Relaxed structures: Re(0001) on W2C(101) (ζ-Fe2N structure)

The metal film is strained to fit the substrate, and the learned potential PET-MAD placed it. DFT then relaxed the substrate's upper half and the film's two nearest planes, with the rest of the film rigid.

The substrate's slab alone (24 C and 48 W atoms), relaxed in r2SCAN+rVV10:
72
Lattice="-7.0126 0 0 0 -12.1288 0 0 0 29.0979" pbc="T T F"
C -4.879 -8.351 5.5
C -4.879 -2.286 5.5
W -6.372 -9.861 5.741
C -1.377 -9.886 5.685
C -1.356 -6.831 5.712
W -6.372 -3.797 5.741
C -1.377 -3.821 5.685
C -1.356 -0.767 5.712
W -6.339 -6.83 5.763
W -6.339 -0.765 5.763
W -3.362 -9.738 6.168
W -3.344 -6.97 6.175
W -3.362 -3.673 6.168
W -3.344 -0.906 6.175
W -1.197 -11.386 7.227
W -1.201 -8.363 7.194
W -1.197 -5.322 7.227
W -1.201 -2.298 7.194
C -3.292 -11.38 7.456
C -3.292 -5.315 7.456
W -5.376 -11.367 7.699
W -5.376 -5.303 7.699
W -5.358 -8.379 7.8
W -5.358 -2.315 7.8
W -3.115 -9.867 8.934
W -3.112 -6.82 8.939
W -3.115 -3.803 8.934
W -3.112 -0.756 8.939
C -1.658 -8.361 9.223
C -5.175 -6.798 9.216
C -1.658 -2.296 9.223
C -5.175 -0.734 9.216
W -0.185 -9.842 9.523
W -0.227 -6.809 9.477
W -0.185 -3.777 9.523
W -0.227 -0.745 9.477
W -4.985 -11.404 10.721
W -5.045 -8.367 10.669
W -4.985 -5.34 10.721
W -5.045 -2.302 10.669
C -0.072 -11.377 10.94
C -0.072 -5.313 10.94
C -3.594 -9.851 11.042
C -3.594 -3.787 11.042
W -2.155 -11.378 11.243
W -2.155 -5.314 11.243
W -2.165 -8.327 11.261
W -2.165 -2.263 11.261
W -7.007 -9.857 12.439
W -7.007 -3.792 12.439
W -6.937 -6.757 12.475
W -6.937 -0.693 12.475
C -5.534 -8.333 12.693
C -1.998 -6.79 12.739
C -5.534 -2.268 12.693
C -1.998 -0.726 12.739
W -4.069 -6.784 12.958
W -4.069 -0.72 12.958
W -4.036 -9.777 13.104
W -4.036 -3.712 13.104
W -1.766 -8.517 13.938
W -1.766 -2.453 13.938
W -1.939 -11.264 14.107
W -1.939 -5.2 14.107
W -5.953 -11.422 14.482
C -3.921 -11.423 14.535
W -5.953 -5.357 14.482
C -3.921 -5.359 14.535
W -6.182 -8.341 14.582
W -6.182 -2.277 14.582
C -0.436 -9.96 14.834
C -0.436 -3.896 14.834

The strained film alone (56 Re atoms), relaxed in r2SCAN+rVV10:
56
Lattice="-7.0126 0 0 0 -12.1288 0 0 0 29.0979" pbc="T T F"
Re -1.803 -11.875 17.057
Re -6.311 -11.009 17.057
Re -3.806 -10.143 17.057
Re -1.302 -9.276 17.057
Re -5.81 -8.41 17.057
Re -3.305 -7.544 17.057
Re -0.801 -6.677 17.057
Re -5.309 -5.811 17.057
Re -2.804 -4.945 17.057
Re -0.3 -4.078 17.057
Re -4.808 -3.212 17.057
Re -2.304 -2.346 17.057
Re -6.812 -1.479 17.057
Re -4.307 -0.613 17.057
Re -4.808 -11.297 19.216
Re -2.303 -10.431 19.216
Re -6.812 -9.565 19.216
Re -4.307 -8.698 19.216
Re -1.803 -7.832 19.216
Re -6.311 -6.966 19.216
Re -3.806 -6.099 19.216
Re -1.302 -5.233 19.216
Re -5.81 -4.367 19.216
Re -3.305 -3.5 19.216
Re -0.801 -2.634 19.216
Re -5.309 -1.768 19.216
Re -2.804 -0.901 19.216
Re -0.3 -0.035 19.216
Re -1.811 -11.873 21.57
Re -6.319 -11.007 21.57
Re -3.815 -10.14 21.57
Re -1.31 -9.274 21.57
Re -5.818 -8.408 21.57
Re -3.314 -7.541 21.57
Re -0.809 -6.675 21.57
Re -5.317 -5.809 21.57
Re -2.813 -4.942 21.57
Re -0.308 -4.076 21.57
Re -4.816 -3.21 21.57
Re -2.312 -2.343 21.57
Re -6.82 -1.477 21.57
Re -4.316 -0.611 21.57
Re -4.816 -11.295 23.795
Re -2.312 -10.429 23.795
Re -6.82 -9.563 23.795
Re -4.315 -8.697 23.795
Re -1.811 -7.83 23.795
Re -6.319 -6.964 23.795
Re -3.814 -6.097 23.795
Re -1.31 -5.231 23.795
Re -5.818 -4.365 23.795
Re -3.314 -3.498 23.795
Re -0.809 -2.632 23.795
Re -5.317 -1.766 23.795
Re -2.813 -0.899 23.795
Re -0.308 -0.033 23.795
